Relaxed surfaces of KTlRe2O8 (I-4)

Miller indices refer to the conventional cell with roughly a = 5.7 Å, c = 12.9 Å. A slab's termination, or an adsorbate's site, needn't be the most stable one. Unless it was free, the lattice is the bulk crystal's, which may come from another functional.

A (001) slab (2 K, 16 O, 4 Re and 2 Tl atoms), relaxed in r2SCAN with the first 8 atoms held:
24
Lattice="5.7798 0 0 0 5.7798 0 0 0 27.0303" pbc="T T F"
Tl 2.89 0 11.929
Re 0 2.89 11.929
O 0.672 1.638 12.919
O 5.108 4.142 12.919
O 3.635 1.675 14.111
O 2.145 4.105 14.111
K 0 0 15.094
Re 2.89 2.89 15.094
O 4.984 1.164 7.802
O 0.796 4.615 7.802
Re 0 0 8.79
K 2.89 2.89 8.827
O 1.203 0.804 9.757
O 4.576 4.976 9.757
O 4.524 2.212 10.945
O 1.255 3.568 10.945
O 1.664 2.149 16.072
O 4.116 3.631 16.072
O 4.136 0.749 17.153
O 1.644 5.031 17.153
Re 2.89 0 18.115
Tl 0 2.89 18.241
O 2.168 1.197 19.117
O 3.612 4.583 19.117

A (100) slab (4 K, 32 O, 8 Re and 4 Tl atoms), relaxed in r2SCAN:
48
Lattice="5.7798 0 0 0 12.6626 0 0 0 26.7333" pbc="T T F"
O 5.16 1.205 8.002
O 2.281 2.053 7.977
O 1.034 11.621 8.3
O 4.032 4.215 8.386
Tl 2.82 9.836 8.983
Re 5.73 0.043 9.106
Re 2.907 3.138 9.132
K 5.728 6.085 9.247
O 4.368 11.775 9.704
O 1.583 4.086 9.768
O 0.744 0.817 10.446
O 3.651 2.251 10.441
O 5.12 8.536 10.491
O 2.16 7.265 10.577
O 1.355 10.412 11.142
O 4.073 5.306 11.238
Re 0.047 9.458 11.781
Tl 0.024 3.1 11.925
Re 2.852 6.351 11.881
K 2.938 0.032 11.959
O 4.629 10.489 12.473
O 1.622 5.429 12.67
O 3.614 7.395 13.029
O 0.669 8.414 13.008
O 5.056 1.063 13.704
O 2.221 2.082 13.726
O 1.268 11.76 14.063
O 4.04 4.158 14.26
K 5.731 6.363 14.774
Tl 2.866 9.431 14.808
Re 0.038 0.02 14.853
Re 2.843 3.127 14.952
O 4.597 11.638 15.495
O 1.535 4.08 15.592
O 0.73 0.934 16.156
O 3.549 2.205 16.242
O 2.145 7.148 16.287
O 5.018 8.582 16.293
O 4.302 5.444 17.029
O 1.307 10.417 16.965
K 2.941 12.416 17.487
Re 2.94 6.374 17.627
Re 5.763 9.469 17.601
Tl 0.07 3.505 17.75
O 4.638 10.546 18.348
O 1.855 5.29 18.433
O 3.51 7.536 18.732
O 0.609 8.384 18.757

A (112) slab (4 K, 32 O, 8 Re and 4 Tl atoms), relaxed in r2SCAN with the first 20 atoms held:
48
Lattice="7.5358 0 0 0 8.1738 0 0 0 29.2382" pbc="T T F"
O 6.897 3.754 12.263
O 4.313 2.701 12.64
K 5.319 0 12.894
Tl 1.551 2.043 12.894
Re 5.319 4.087 12.894
Re 1.551 6.13 12.894
O 2.606 7.491 13.086
O 7.517 6.54 13.499
O 2.161 4.77 13.775
O 6.776 1.633 14.647
O 5.394 4.419 14.591
O 2.457 1.386 15.515
O 4.68 7.841 15.696
O 2.097 6.788 16.074
Re 3.103 0 16.327
Re 6.871 2.043 16.327
K 3.103 4.087 16.327
Tl 6.871 6.13 16.327
O 0.389 3.404 16.52
O 5.301 2.454 16.933
O 3.72 1.73 7.835
O 6.981 1.31 8.666
O 1.682 7.836 9.027
O 6.633 6.712 9.209
Re 3.824 2.047 9.503
Tl 3.878 6.251 9.499
Re 0.058 8.128 9.531
K 7.523 3.983 9.556
O 4.922 3.373 9.741
O 2.258 2.545 10.077
O 4.365 0.61 10.342
O 0.018 0.322 11.229
O 1.47 5.715 11.213
O 4.674 5.473 12.074
O 7.48 0.675 17.196
O 3.178 0.352 18.021
O 4.552 5.759 17.979
O 2.487 3.579 19.002
O 0.276 5.381 18.977
O 7.428 2.579 19.518
K 0.821 7.994 19.627
Re 0.945 3.958 19.716
Re 4.609 6.129 19.677
Tl 4.744 2.104 19.751
O 5.682 7.467 19.946
O 3.036 6.543 20.247
O 5.172 4.739 20.53
O 1.168 4.22 21.384

A (101) slab (2 K, 16 O, 4 Re and 2 Tl atoms), relaxed in r2SCAN with the first 12 atoms held:
24
Lattice="5.7798 0 0 -2.8899 6.9596 0 0 0 24.7614" pbc="T T F"
O 4.142 1.66 10.209
Re 2.89 0.48 10.409
O 3.635 4.949 10.608
O 0.672 6.019 11.137
O 1.638 1.102 11.431
K 0 3.36 11.723
Tl 2.89 6.24 13.038
O 4.105 1.575 13.267
O 2.145 3.558 13.655
O -0.672 4.658 14.117
Re 2.89 2.16 14.352
O 1.675 0.956 14.622
Tl -0.056 1.705 7.959
O 3.93 3.901 7.999
O 2.187 6.063 8.442
O 2.195 0.143 8.868
Re 2.823 4.604 9.114
O 1.523 3.477 9.384
O 1.279 6.158 15.531
Re -0.013 5.004 15.686
O 3.629 2.528 15.865
O 0.609 3.568 16.414
K 0.017 0.955 16.698
O -1.224 5.683 16.709
